Relaxed structures from a DFT study of one Ne atom in hydrogenated amorphous carbon (a-C:H) with 36% H (modelled as C96H54)

They can include metastable forms, forms that only their symmetry keeps from distorting, and reference structures, such as a clean host or a free molecule. Many lattices were held, and may come from another functional. Learned potentials proposed many of the starting structures, and made any amorphous part.

A cell of the film with one added Ne (96 C, 54 H and 1 Ne atoms), relaxed in r2SCAN+rVV10:
151
Lattice="10.7473 0.3536 -0.4012 0.3643 10.5451 0.0131 -0.4098 0.0125 10.3852" pbc="T T T"
C 9.971 5.807 -0.063
H 1.183 2.846 0.002
C 7.703 5.816 0.246
C 3.366 7.913 0.165
C 0.416 7.991 0.197
C 9.773 10.342 0.171
H 3.517 2.214 0.313
H 5.827 2.457 0.321
C 6.386 5.501 0.255
C 8.068 8.332 0.372
H 1.205 4.964 0.464
H 10.541 1.605 0.571
H 3.82 3.922 0.626
H 2.605 6.026 0.755
C 10.291 8.077 0.755
C 6.654 8.753 0.778
C 5.446 6.588 0.882
C 9.713 1.038 1.018
H 8.836 1.7 0.973
C 8.262 6.942 1.038
C 9.253 9.122 0.991
C 9.776 6.726 1.127
H 3.235 8.257 1.197
H 6.68 9.73 1.28
H 4.632 6.092 1.42
C 6.187 7.625 1.778
H 4.198 1.326 2.205
C 7.51 7.116 2.298
C 8.881 9.341 2.432
C 9.993 0.811 2.523
C 10.3 6.289 2.475
H 1.656 1.84 2.554
H 3.53 3.694 2.718
H 0.359 5.207 2.813
H 4.864 9.074 2.792
H 7.416 6.197 2.889
H 9.807 1.781 3.001
C 5.527 8.232 3.028
H 5.829 2.821 3.141
C 9.332 10.393 3.137
C 1.765 0.954 3.19
H 10.591 3.86 3.223
C 8.032 8.249 3.163
C 0.7 0.143 3.34
C 4.373 1.233 3.284
H 4.452 5.799 3.348
H 5.097 0.422 3.417
H 8.043 3.796 3.473
H 7.774 2.015 3.564
Ne 2.319 7.515 3.643
H 4.928 7.513 3.594
C 3.946 3.669 3.733
C 9.995 6.711 3.735
C 4.992 2.542 3.795
C 6.733 8.671 3.84
C 3.045 0.901 4.021
C 4.654 4.957 3.998
H 1.184 9.811 3.993
H 1.859 3.339 4.122
C 10.079 3.929 4.173
C 9.055 7.772 4.159
C 8.734 3.915 4.298
C 7.682 1.379 4.428
C 8.644 10.731 4.417
H 3.473 10.437 4.472
C 2.778 3.328 4.72
C 10.689 6.155 4.906
C 5.567 5.026 4.968
H 6.152 5.932 5.138
C 6.818 9.207 5.05
C 2.935 1.891 5.24
C 5.453 2.466 5.26
H 2.252 5.285 5.266
C 9.199 8.511 5.287
H 0.813 1.47 5.385
C 10.649 4.634 5.383
C 6.75 1.656 5.533
C 8.205 9.655 5.49
C 8.35 4.2 5.67
H 5.955 9.392 5.688
H 6.373 0.682 5.783
C 2.476 4.367 5.818
H 0.448 8.841 5.784
C 5.737 3.872 5.9
C 1.688 1.507 6.04
C 10.56 8.487 5.954
C 4.271 1.831 6.074
C 0.302 6.707 6.23
H 4.464 0.764 6.264
C 9.47 4.568 6.342
H 10.097 10.801 6.315
H 1.816 0.5 6.476
C 7.169 3.786 6.516
C 1.208 3.961 6.576
H 3.657 5.854 6.732
C 7.377 2.264 6.888
C 3.454 4.81 6.956
C 8.212 10.09 7.035
C 1.502 2.507 7.136
H 5.264 6.656 7.125
C 4.759 4.034 7.154
H 7.391 5.745 7.244
C 8.869 1.831 7.327
C 9.542 10.863 7.261
C 4.24 2.581 7.441
C 0.775 6.287 7.478
H 8.299 9.112 7.521
C 9.833 2.719 7.663
C 7.158 4.759 7.671
C 9.623 4.248 7.816
C 1.165 4.916 7.795
C 7.072 10.755 7.821
C 6.476 1.542 7.926
C -0.002 8.424 7.862
C 2.81 2.462 7.987
C 5.698 4.815 8.203
C 5.346 6.313 8.163
C 10.38 9.889 8.16
C 0.537 2.108 8.303
C 2.606 4.832 8.31
H 2.774 1.441 8.407
C 0.566 7.228 8.426
H 6.444 10.077 8.382
H 0.739 1.063 8.569
C 5.146 2.01 8.576
C 8.306 4.431 8.636
H 6.213 6.851 8.557
H 4.701 1.065 8.919
C 0.214 4.401 8.897
H 8.118 3.421 9.025
C 4.169 6.655 8.995
C 2.522 3.442 9.081
C 3.003 6.014 9.124
H 5.785 8.691 9.052
C 0.995 3.149 9.352
C 5.732 4.301 9.665
H 7.804 8.297 9.671
C 10.576 9.82 9.689
H 6.707 3.847 9.771
C 8.407 5.315 9.84
C 4.948 2.99 9.856
C 0.716 6.884 9.853
H 2.64 8.732 9.873
H 8.569 10.65 9.862
C 5.26 8.755 10.006
H 4.647 9.663 9.972
C 0.12 5.395 10.089
C 3.464 3.16 10.235
C 2.19 6.667 10.235
C 4.376 7.54 10.178
H 0.713 10.077 10.348

A cell of the film with one added Ne (96 C, 54 H and 1 Ne atoms), relaxed in r2SCAN+rVV10:
151
Lattice="10.7473 0.3536 -0.4012 0.3643 10.5451 0.0131 -0.4098 0.0125 10.3852" pbc="T T T"
C 9.971 5.807 -0.063
H 1.183 2.846 0
C 7.703 5.815 0.248
C 3.366 7.91 0.168
C 0.417 7.991 0.196
C 9.773 10.342 0.171
H 3.518 2.212 0.312
H 5.828 2.455 0.32
C 6.386 5.5 0.256
C 8.068 8.331 0.373
H 1.205 4.964 0.463
H 10.539 1.605 0.572
H 3.82 3.921 0.626
H 2.605 6.022 0.754
C 10.291 8.077 0.754
C 6.654 8.752 0.779
C 5.447 6.586 0.883
C 9.714 1.036 1.02
H 8.836 1.696 0.98
C 8.262 6.941 1.039
C 9.253 9.121 0.991
C 9.777 6.727 1.127
H 3.234 8.25 1.202
H 6.681 9.729 1.281
H 4.633 6.09 1.422
C 6.187 7.624 1.779
H 4.2 1.334 2.201
C 7.51 7.115 2.299
C 8.881 9.34 2.432
C 9.999 0.804 2.524
C 10.305 6.293 2.474
H 1.642 1.852 2.577
H 3.532 3.7 2.718
H 0.364 5.21 2.812
H 4.871 9.082 2.786
H 7.416 6.196 2.89
H 9.819 1.775 3.003
C 5.526 8.236 3.027
H 5.831 2.827 3.141
C 9.335 10.39 3.138
C 1.765 0.954 3.193
H 10.591 3.863 3.221
C 8.032 8.248 3.164
C 0.708 0.13 3.331
C 4.375 1.239 3.28
H 5.1 0.428 3.412
H 4.443 5.807 3.358
H 8.043 3.797 3.472
H 7.778 2.014 3.563
H 4.916 7.524 3.592
C 3.947 3.673 3.734
C 9.999 6.714 3.734
C 4.994 2.546 3.794
C 6.732 8.67 3.842
C 3.048 0.903 4.018
C 4.652 4.962 4.001
H 1.202 9.782 3.961
H 1.861 3.342 4.122
C 10.08 3.932 4.172
C 9.056 7.772 4.16
C 8.735 3.917 4.297
C 7.684 1.378 4.427
C 8.646 10.73 4.417
H 3.481 10.44 4.467
C 2.779 3.33 4.72
C 10.693 6.157 4.905
C 5.566 5.03 4.97
H 6.147 5.937 5.145
C 6.818 9.206 5.052
C 2.937 1.893 5.238
C 5.455 2.467 5.259
H 2.255 5.287 5.267
C 9.2 8.511 5.288
H 0.814 1.47 5.383
C 10.651 4.637 5.382
C 6.752 1.657 5.531
C 8.206 9.655 5.49
C 8.351 4.201 5.67
H 5.956 9.392 5.69
H 6.374 0.683 5.782
C 2.478 4.368 5.819
H 0.446 8.845 5.782
C 5.739 3.873 5.9
C 1.69 1.507 6.038
C 10.561 8.489 5.954
C 4.273 1.832 6.072
C 0.306 6.71 6.229
Ne 3.259 8.371 6.171
H 4.465 0.765 6.262
C 9.471 4.57 6.342
H 10.098 10.801 6.315
H 1.818 0.501 6.473
C 7.171 3.787 6.516
C 1.209 3.962 6.575
H 3.661 5.853 6.733
C 7.378 2.265 6.887
C 3.456 4.809 6.957
C 8.213 10.09 7.035
C 1.503 2.507 7.134
H 5.265 6.656 7.127
C 4.761 4.034 7.154
H 7.392 5.746 7.244
C 8.87 1.831 7.327
C 9.544 10.863 7.26
C 4.241 2.581 7.44
C 0.777 6.288 7.477
H 8.301 9.113 7.522
C 9.834 2.72 7.662
C 7.159 4.76 7.672
C 9.624 4.249 7.816
C 1.166 4.917 7.794
C 7.073 10.755 7.82
C 6.477 1.542 7.925
C 0.001 8.426 7.861
C 2.811 2.461 7.986
C 5.699 4.814 8.203
C 5.347 6.313 8.165
C 10.381 9.89 8.159
C 0.538 2.109 8.302
C 2.607 4.832 8.31
H 2.774 1.44 8.405
C 0.568 7.229 8.425
H 6.445 10.077 8.381
H 0.739 1.063 8.567
C 5.147 2.01 8.575
C 8.307 4.431 8.636
H 6.214 6.85 8.56
H 4.702 1.064 8.918
C 0.215 4.401 8.896
H 8.119 3.421 9.025
C 4.17 6.654 8.997
C 2.523 3.442 9.08
C 3.003 6.013 9.124
H 5.782 8.691 9.053
C 0.996 3.149 9.351
C 5.734 4.3 9.666
H 7.803 8.295 9.671
C 10.576 9.82 9.689
H 6.708 3.846 9.771
C 8.408 5.315 9.84
C 4.949 2.989 9.856
C 0.716 6.884 9.852
H 2.64 8.732 9.88
H 8.569 10.651 9.862
C 5.259 8.755 10.008
H 4.646 9.662 9.976
C 0.12 5.395 10.088
C 3.465 3.159 10.234
C 2.19 6.665 10.235
C 4.376 7.538 10.18
H 0.713 10.078 10.349

A cell of the film with one added Ne (96 C, 54 H and 1 Ne atoms), relaxed in r2SCAN+rVV10:
151
Lattice="10.7473 0.3536 -0.4012 0.3643 10.5451 0.0131 -0.4098 0.0125 10.3852" pbc="T T T"
C 9.973 5.807 -0.064
H 1.186 2.854 0.006
C 7.706 5.817 0.245
C 3.368 7.907 0.153
C 0.415 7.991 0.196
C 9.768 10.341 0.174
H 5.824 2.471 0.327
C 6.39 5.502 0.251
H 3.521 2.31 0.38
C 8.071 8.33 0.372
Ne 2.803 0.266 0.53
H 1.207 4.966 0.462
H 10.553 1.592 0.579
H 3.85 4.021 0.582
H 2.609 6.021 0.747
C 10.292 8.077 0.756
C 6.655 8.75 0.772
C 5.448 6.585 0.877
C 9.719 1.032 1.023
H 8.849 1.703 0.979
C 8.264 6.941 1.038
C 9.252 9.12 0.993
C 9.778 6.726 1.128
H 3.229 8.259 1.181
H 6.676 9.729 1.27
H 4.635 6.089 1.417
C 6.186 7.624 1.772
H 4.199 1.331 2.213
C 7.508 7.114 2.296
C 8.877 9.338 2.433
C 9.997 0.8 2.529
C 10.303 6.291 2.475
H 1.628 1.852 2.61
H 3.532 3.687 2.719
H 0.362 5.209 2.814
H 4.868 9.082 2.777
H 7.412 6.195 2.886
H 9.818 1.771 3.008
C 5.523 8.235 3.02
H 5.829 2.815 3.146
C 9.33 10.388 3.14
C 1.757 0.948 3.216
H 10.592 3.861 3.22
C 8.027 8.246 3.163
C 0.703 0.12 3.341
C 4.372 1.231 3.291
H 5.096 0.42 3.42
H 4.446 5.797 3.351
H 8.044 3.794 3.47
H 7.778 2.014 3.57
H 4.911 7.522 3.581
C 3.946 3.665 3.735
C 9.995 6.711 3.735
C 4.993 2.538 3.801
C 6.727 8.668 3.838
C 3.046 0.896 4.031
C 4.653 4.954 3.998
H 1.196 9.761 3.955
H 1.86 3.333 4.126
C 10.081 3.928 4.17
C 9.05 7.768 4.16
C 8.736 3.913 4.296
C 7.682 1.377 4.432
C 8.64 10.727 4.419
H 3.48 10.432 4.483
C 2.779 3.324 4.722
C 10.69 6.154 4.905
C 5.567 5.024 4.967
C 6.812 9.204 5.049
H 6.15 5.931 5.137
C 2.937 1.888 5.247
C 5.454 2.464 5.265
H 2.252 5.281 5.263
C 9.193 8.508 5.288
H 0.816 1.464 5.396
C 10.651 4.632 5.381
C 6.751 1.655 5.537
C 8.198 9.652 5.491
C 8.352 4.197 5.669
H 5.948 9.392 5.685
H 6.373 0.681 5.788
C 2.477 4.364 5.817
H 0.439 8.843 5.782
C 5.739 3.871 5.9
C 1.692 1.504 6.05
C 10.555 8.486 5.953
C 4.273 1.83 6.08
C 0.301 6.708 6.228
H 4.466 0.764 6.273
C 9.472 4.565 6.34
H 10.09 10.8 6.315
H 1.822 0.499 6.487
C 7.172 3.785 6.515
C 1.209 3.959 6.575
H 3.659 5.853 6.725
C 7.378 2.265 6.891
C 3.456 4.809 6.953
C 8.205 10.09 7.036
C 1.505 2.507 7.142
H 5.267 6.654 7.119
C 4.761 4.035 7.154
H 7.395 5.746 7.239
C 8.869 1.83 7.331
C 9.537 10.861 7.261
C 4.242 2.583 7.446
C 0.773 6.288 7.476
H 8.292 9.113 7.524
C 9.835 2.718 7.666
C 7.161 4.761 7.668
C 9.625 4.248 7.815
C 1.164 4.917 7.792
C 7.067 10.757 7.824
C 6.475 1.545 7.931
C -0.007 8.423 7.86
C 2.814 2.464 7.995
C 5.702 4.816 8.199
C 5.349 6.312 8.158
C 10.371 9.886 8.158
C 0.539 2.109 8.309
C 2.605 4.835 8.303
H 2.778 1.445 8.417
C 0.563 7.228 8.424
H 6.438 10.081 8.386
H 0.742 1.064 8.576
C 5.147 2.016 8.583
C 8.309 4.433 8.634
H 6.215 6.85 8.552
H 4.701 1.072 8.93
C 0.216 4.402 8.896
H 8.119 3.424 9.023
C 4.171 6.651 8.989
H 5.805 8.662 9.045
C 2.525 3.452 9.082
C 3.003 6.014 9.116
C 0.997 3.154 9.355
C 5.742 4.305 9.662
H 7.81 8.295 9.671
C 10.565 9.818 9.685
H 6.716 3.85 9.767
C 8.409 5.317 9.838
H 2.642 8.713 9.849
C 4.952 3.004 9.859
C 0.715 6.884 9.851
H 4.666 9.654 9.935
H 8.56 10.654 9.871
C 5.27 8.744 9.992
C 0.121 5.397 10.088
C 3.473 3.211 10.24
C 2.192 6.663 10.228
C 4.379 7.534 10.172
H 0.695 10.08 10.339

A cell of the film with one added Ne (96 C, 54 H and 1 Ne atoms), relaxed in r2SCAN+rVV10:
151
Lattice="10.7473 0.3536 -0.4012 0.3643 10.5451 0.0131 -0.4098 0.0125 10.3852" pbc="T T T"
C 9.968 5.827 -0.08
H 1.189 2.848 0.006
C 7.7 5.836 0.228
C 3.368 7.911 0.169
C 0.423 7.99 0.197
C 9.776 10.328 0.16
H 3.524 2.213 0.314
H 5.834 2.459 0.321
C 6.387 5.507 0.251
C 8.068 8.335 0.372
H 10.457 1.642 0.547
H 1.195 4.968 0.473
H 3.825 3.922 0.628
H 2.608 6.021 0.754
C 10.294 8.077 0.752
C 6.655 8.756 0.781
C 5.447 6.589 0.884
C 9.683 1.016 1.01
H 8.759 1.603 0.994
C 8.261 6.947 1.034
C 9.255 9.118 0.986
C 9.776 6.729 1.122
H 3.237 8.249 1.204
H 6.681 9.732 1.283
H 4.634 6.093 1.423
Ne 8.951 3.669 1.543
C 6.188 7.626 1.779
H 4.201 1.33 2.203
C 7.511 7.115 2.296
C 8.885 9.338 2.429
C 9.999 0.799 2.509
C 10.302 6.288 2.47
H 1.633 1.869 2.596
H 3.533 3.697 2.72
H 0.355 5.198 2.806
H 4.874 9.083 2.789
H 7.419 6.194 2.884
H 9.822 1.772 2.984
C 5.53 8.236 3.029
H 5.831 2.823 3.14
C 9.34 10.387 3.136
C 1.763 0.959 3.194
H 10.59 3.861 3.239
C 8.035 8.247 3.162
C 0.711 0.126 3.311
C 4.375 1.236 3.283
H 5.099 0.424 3.416
H 4.45 5.803 3.355
H 8.013 3.799 3.521
H 7.784 2.014 3.561
H 4.921 7.523 3.594
C 3.949 3.671 3.736
C 10.002 6.711 3.731
C 4.995 2.543 3.795
C 6.737 8.67 3.841
H 1.209 9.763 3.918
C 3.046 0.903 4.019
C 4.656 4.959 4
H 1.862 3.341 4.125
C 10.073 3.931 4.185
C 9.061 7.771 4.157
C 8.728 3.921 4.319
C 7.689 1.378 4.426
C 8.652 10.729 4.415
H 3.475 10.437 4.467
C 2.781 3.329 4.722
C 10.696 6.155 4.904
C 5.571 5.027 4.969
H 6.154 5.933 5.141
C 6.825 9.206 5.051
C 2.938 1.891 5.24
C 5.458 2.466 5.26
H 2.254 5.284 5.268
C 9.206 8.511 5.285
H 0.816 1.469 5.386
C 10.65 4.636 5.39
C 6.757 1.657 5.531
C 8.212 9.655 5.489
C 8.354 4.206 5.688
H 5.963 9.393 5.69
H 6.381 0.682 5.782
C 2.479 4.366 5.82
H 0.453 8.843 5.781
C 5.742 3.872 5.9
C 1.691 1.506 6.042
C 10.567 8.488 5.952
C 4.276 1.831 6.074
C 0.31 6.709 6.228
H 4.468 0.764 6.264
H 10.103 10.806 6.316
C 9.475 4.576 6.354
H 1.819 0.499 6.476
C 7.172 3.786 6.521
C 1.211 3.96 6.579
H 3.66 5.853 6.732
C 7.382 2.265 6.89
C 3.458 4.809 6.957
C 8.219 10.091 7.035
C 1.504 2.506 7.138
H 5.261 6.656 7.123
C 4.762 4.035 7.154
H 7.387 5.746 7.238
C 8.873 1.833 7.332
C 9.549 10.865 7.262
C 4.244 2.581 7.442
C 0.78 6.288 7.477
H 8.307 9.113 7.521
C 9.836 2.722 7.67
C 7.157 4.761 7.67
C 9.627 4.252 7.823
C 1.169 4.916 7.797
C 7.077 10.755 7.821
C 6.48 1.541 7.926
C 0.006 8.426 7.86
C 2.814 2.461 7.989
C 5.699 4.817 8.202
C 5.347 6.316 8.161
C 10.389 9.89 8.159
C 0.54 2.11 8.308
C 2.61 4.832 8.311
H 2.778 1.44 8.409
C 0.573 7.229 8.424
H 6.45 10.076 8.382
H 0.741 1.065 8.574
C 5.151 2.011 8.576
C 8.308 4.445 8.632
H 6.215 6.855 8.551
H 4.706 1.066 8.921
C 0.22 4.402 8.901
H 8.123 3.441 9.041
C 4.172 6.657 8.996
C 2.527 3.442 9.083
C 3.007 6.014 9.125
H 5.785 8.694 9.055
C 1 3.151 9.356
C 5.735 4.305 9.665
H 7.801 8.299 9.671
C 10.584 9.817 9.688
H 6.71 3.853 9.77
C 8.404 5.352 9.813
H 8.576 10.63 9.844
C 4.953 2.992 9.857
C 0.722 6.884 9.852
H 2.64 8.732 9.882
C 5.261 8.758 10.009
H 4.647 9.665 9.976
C 0.122 5.4 10.089
C 3.47 3.16 10.236
C 2.195 6.665 10.236
C 4.378 7.541 10.18
H 0.717 10.078 10.353

A cell of the film with one added Ne (96 C, 54 H and 1 Ne atoms), relaxed in r2SCAN+rVV10:
151
Lattice="10.7473 0.3536 -0.4012 0.3643 10.5451 0.0131 -0.4098 0.0125 10.3852" pbc="T T T"
C 9.989 5.81 -0.062
H 1.202 2.856 0.007
C 7.723 5.82 0.247
C 3.385 7.91 0.154
C 0.432 7.994 0.198
C 9.785 10.344 0.176
H 5.839 2.473 0.328
C 6.406 5.504 0.253
H 3.535 2.312 0.381
C 8.088 8.333 0.374
Ne 2.868 0.255 0.541
H 1.223 4.968 0.464
H 10.565 1.598 0.581
H 3.864 4.022 0.584
H 2.626 6.024 0.749
C 10.309 8.08 0.758
C 6.672 8.753 0.772
C 5.464 6.588 0.878
C 9.734 1.035 1.026
H 8.861 1.703 0.984
C 8.28 6.944 1.04
C 9.269 9.123 0.995
C 9.794 6.729 1.13
H 3.246 8.262 1.183
H 6.691 9.733 1.268
H 4.651 6.092 1.418
C 6.203 7.627 1.773
H 4.216 1.34 2.215
C 7.523 7.117 2.298
C 8.894 9.341 2.435
C 10.013 0.803 2.531
C 10.319 6.294 2.477
H 1.645 1.855 2.609
H 3.55 3.692 2.721
H 0.379 5.212 2.816
H 4.886 9.087 2.777
H 7.427 6.198 2.888
H 9.835 1.774 3.01
C 5.539 8.24 3.021
H 5.846 2.82 3.148
C 9.347 10.391 3.143
C 1.774 0.951 3.216
H 10.607 3.864 3.221
C 8.043 8.249 3.165
C 0.721 0.123 3.342
C 4.389 1.236 3.291
H 5.113 0.424 3.418
H 4.464 5.801 3.353
H 8.059 3.798 3.472
H 7.795 2.017 3.572
H 4.925 7.528 3.582
C 3.963 3.669 3.737
C 10.01 6.714 3.736
C 5.01 2.542 3.803
C 6.743 8.672 3.84
C 3.063 0.899 4.032
C 4.67 4.958 4
H 1.214 9.764 3.956
H 1.877 3.337 4.127
C 10.096 3.931 4.172
C 9.066 7.771 4.162
C 8.751 3.916 4.297
C 7.699 1.379 4.434
C 8.657 10.729 4.421
H 3.497 10.436 4.483
C 2.795 3.328 4.723
C 10.705 6.157 4.907
C 5.584 5.027 4.969
H 6.167 5.934 5.14
C 6.828 9.207 5.05
C 2.953 1.891 5.248
C 5.47 2.467 5.267
H 2.268 5.285 5.265
C 9.208 8.51 5.291
H 0.832 1.468 5.396
C 6.767 1.657 5.539
C 8.214 9.655 5.493
C 8.368 4.199 5.671
H 5.965 9.395 5.688
H 6.389 0.683 5.79
C -0.081 4.282 5.784
C 2.493 4.367 5.819
H 0.453 8.845 5.784
C 5.755 3.873 5.902
C 10.57 8.489 5.955
C 1.708 1.507 6.05
C 4.289 1.833 6.082
C 0.316 6.711 6.231
H 4.482 0.767 6.274
C 9.487 4.568 6.342
H 10.105 10.802 6.316
H 1.837 0.501 6.487
C 7.188 3.788 6.517
C 1.225 3.962 6.577
H 3.675 5.856 6.727
C 7.394 2.267 6.894
C 3.472 4.812 6.954
C 8.22 10.093 7.039
C 1.521 2.51 7.143
H 5.283 6.655 7.121
C 4.777 4.037 7.156
H 7.411 5.749 7.241
C 8.885 1.833 7.333
C 9.553 10.864 7.263
C 4.257 2.586 7.447
C 0.789 6.291 7.478
H 8.306 9.115 7.526
C 9.851 2.72 7.668
C 7.177 4.763 7.67
C 9.641 4.251 7.817
C 1.18 4.92 7.793
C 7.084 10.76 7.829
C 6.491 1.548 7.934
C 0.008 8.425 7.862
C 2.829 2.467 7.996
C 5.718 4.818 8.201
C 5.365 6.314 8.159
C 10.387 9.889 8.16
C 0.555 2.112 8.31
C 2.62 4.838 8.305
H 2.793 1.448 8.418
C 0.579 7.23 8.426
H 6.458 10.084 8.394
H 0.758 1.067 8.578
C 5.162 2.019 8.584
C 8.325 4.436 8.636
H 6.231 6.851 8.553
H 4.716 1.075 8.931
C 0.232 4.405 8.898
H 8.136 3.426 9.025
C 4.187 6.653 8.99
H 5.828 8.654 9.046
C 2.54 3.455 9.083
C 3.019 6.016 9.117
C 1.013 3.156 9.356
C 5.758 4.307 9.664
H 7.828 8.297 9.673
C 10.582 9.821 9.688
H 6.732 3.852 9.769
C 8.426 5.32 9.84
H 2.659 8.715 9.85
C 4.967 3.006 9.86
C 0.732 6.887 9.853
H 4.688 9.654 9.925
H 8.577 10.656 9.873
C 5.289 8.743 9.99
C 0.137 5.399 10.09
C 3.488 3.214 10.241
C 2.208 6.666 10.23
C 4.396 7.536 10.173
H 0.713 10.082 10.341

A cell of the film with one added Ne (96 C, 54 H and 1 Ne atoms), relaxed in r2SCAN+rVV10:
151
Lattice="10.7473 0.3536 -0.4012 0.3643 10.5451 0.0131 -0.4098 0.0125 10.3852" pbc="T T T"
C 9.957 5.805 -0.072
H 1.164 2.847 -0.009
C 6.372 5.506 0.238
C 7.689 5.822 0.231
C 3.35 7.911 0.154
C 0.401 7.985 0.185
C 9.784 10.348 0.181
H 3.501 2.23 0.31
H 5.792 2.494 0.313
C 8.058 8.338 0.367
H 1.192 4.96 0.452
H 10.713 1.482 0.623
H 3.794 3.942 0.611
H 2.591 6.022 0.741
C 10.279 8.074 0.748
C 6.639 8.745 0.771
H 9.023 1.784 0.928
C 5.43 6.584 0.869
C 9.805 1.023 1.03
C 8.25 6.944 1.028
C 9.247 9.124 0.991
C 9.763 6.725 1.118
H 3.216 8.252 1.188
H 6.652 9.712 1.28
H 4.618 6.083 1.406
Ne 6.895 1.255 1.592
C 6.171 7.617 1.766
H 4.189 1.314 2.208
C 7.495 7.111 2.287
C 8.875 9.334 2.434
C 10.011 0.785 2.547
C 10.287 6.291 2.466
H 1.657 1.792 2.561
H 3.523 3.676 2.711
H 0.35 5.212 2.804
H 4.852 9.074 2.77
H 7.404 6.19 2.875
H 9.828 1.757 3.025
C 5.508 8.229 3.013
H 5.824 2.818 3.147
C 9.333 10.377 3.147
C 1.774 0.913 3.206
H 10.571 3.865 3.207
C 8.013 8.243 3.157
C 4.373 1.221 3.287
H 4.43 5.789 3.34
C 0.711 0.107 3.377
H 5.102 0.414 3.414
H 8.023 3.808 3.46
H 7.822 2.033 3.609
H 4.898 7.516 3.577
C 3.936 3.656 3.727
C 9.978 6.708 3.726
C 4.987 2.533 3.795
C 6.712 8.666 3.83
C 3.053 0.882 4.032
C 4.639 4.947 3.988
H 1.194 9.779 4.036
H 1.849 3.318 4.114
C 10.062 3.93 4.158
C 9.031 7.761 4.156
C 8.716 3.921 4.285
C 7.689 1.374 4.446
C 8.635 10.718 4.423
H 3.495 10.424 4.494
C 2.768 3.315 4.712
C 10.675 6.151 4.895
C 5.552 5.02 4.957
C 6.794 9.201 5.042
H 6.133 5.928 5.128
C 2.93 1.881 5.24
H 2.238 5.274 5.249
C 5.444 2.459 5.26
C 9.171 8.497 5.287
H 0.807 1.461 5.379
C 10.634 4.63 5.371
C 6.743 1.651 5.538
C 8.179 9.643 5.489
C 8.335 4.196 5.66
H 5.928 9.387 5.676
H 6.363 0.677 5.786
C 2.462 4.359 5.806
H 0.413 8.84 5.774
C 5.724 3.868 5.892
C 10.535 8.48 5.947
C 1.679 1.499 6.037
C 4.262 1.827 6.075
C 0.285 6.704 6.22
H 4.456 0.761 6.272
C 9.456 4.562 6.331
H 10.071 10.797 6.31
H 1.804 0.494 6.476
C 7.155 3.785 6.509
C 1.193 3.955 6.564
H 3.639 5.851 6.716
C 7.362 2.263 6.891
C 3.438 4.807 6.943
C 8.187 10.085 7.035
C 1.488 2.503 7.128
C 4.745 4.035 7.144
H 5.243 6.661 7.108
H 7.379 5.749 7.228
C 8.851 1.827 7.328
C 9.519 10.857 7.258
C 4.226 2.583 7.437
C 0.757 6.284 7.466
C 10.723 8.771 7.451
H 8.275 9.109 7.526
C 9.817 2.715 7.657
C 7.143 4.764 7.659
C 9.607 4.245 7.806
C 1.148 4.913 7.782
C 7.049 10.756 7.823
C 6.458 1.544 7.93
C 2.795 2.462 7.981
C 5.328 6.319 8.146
C 5.683 4.822 8.188
C 10.357 9.881 8.151
C 0.521 2.105 8.295
C 2.588 4.832 8.296
H 2.76 1.442 8.403
C 0.547 7.223 8.415
H 6.42 10.081 8.385
H 6.195 6.858 8.538
H 0.724 1.061 8.562
C 5.129 2.018 8.577
C 8.29 4.434 8.624
H 4.682 1.075 8.925
C 0.198 4.398 8.885
H 8.098 3.425 9.014
C 4.152 6.656 8.982
H 5.773 8.682 9.043
C 2.502 3.445 9.07
C 2.986 6.014 9.11
C 0.977 3.148 9.341
C 5.715 4.312 9.649
H 7.795 8.306 9.666
C 10.564 9.81 9.676
C 4.923 3.01 9.845
H 6.686 3.85 9.755
C 8.392 5.319 9.827
C 0.699 6.879 9.841
H 2.624 8.731 9.865
H 8.576 10.69 9.891
C 5.248 8.75 9.996
H 4.638 9.661 9.959
C 0.105 5.391 10.079
C 3.441 3.175 10.224
C 2.174 6.664 10.222
C 4.359 7.537 10.167
H 0.71 10.059 10.321
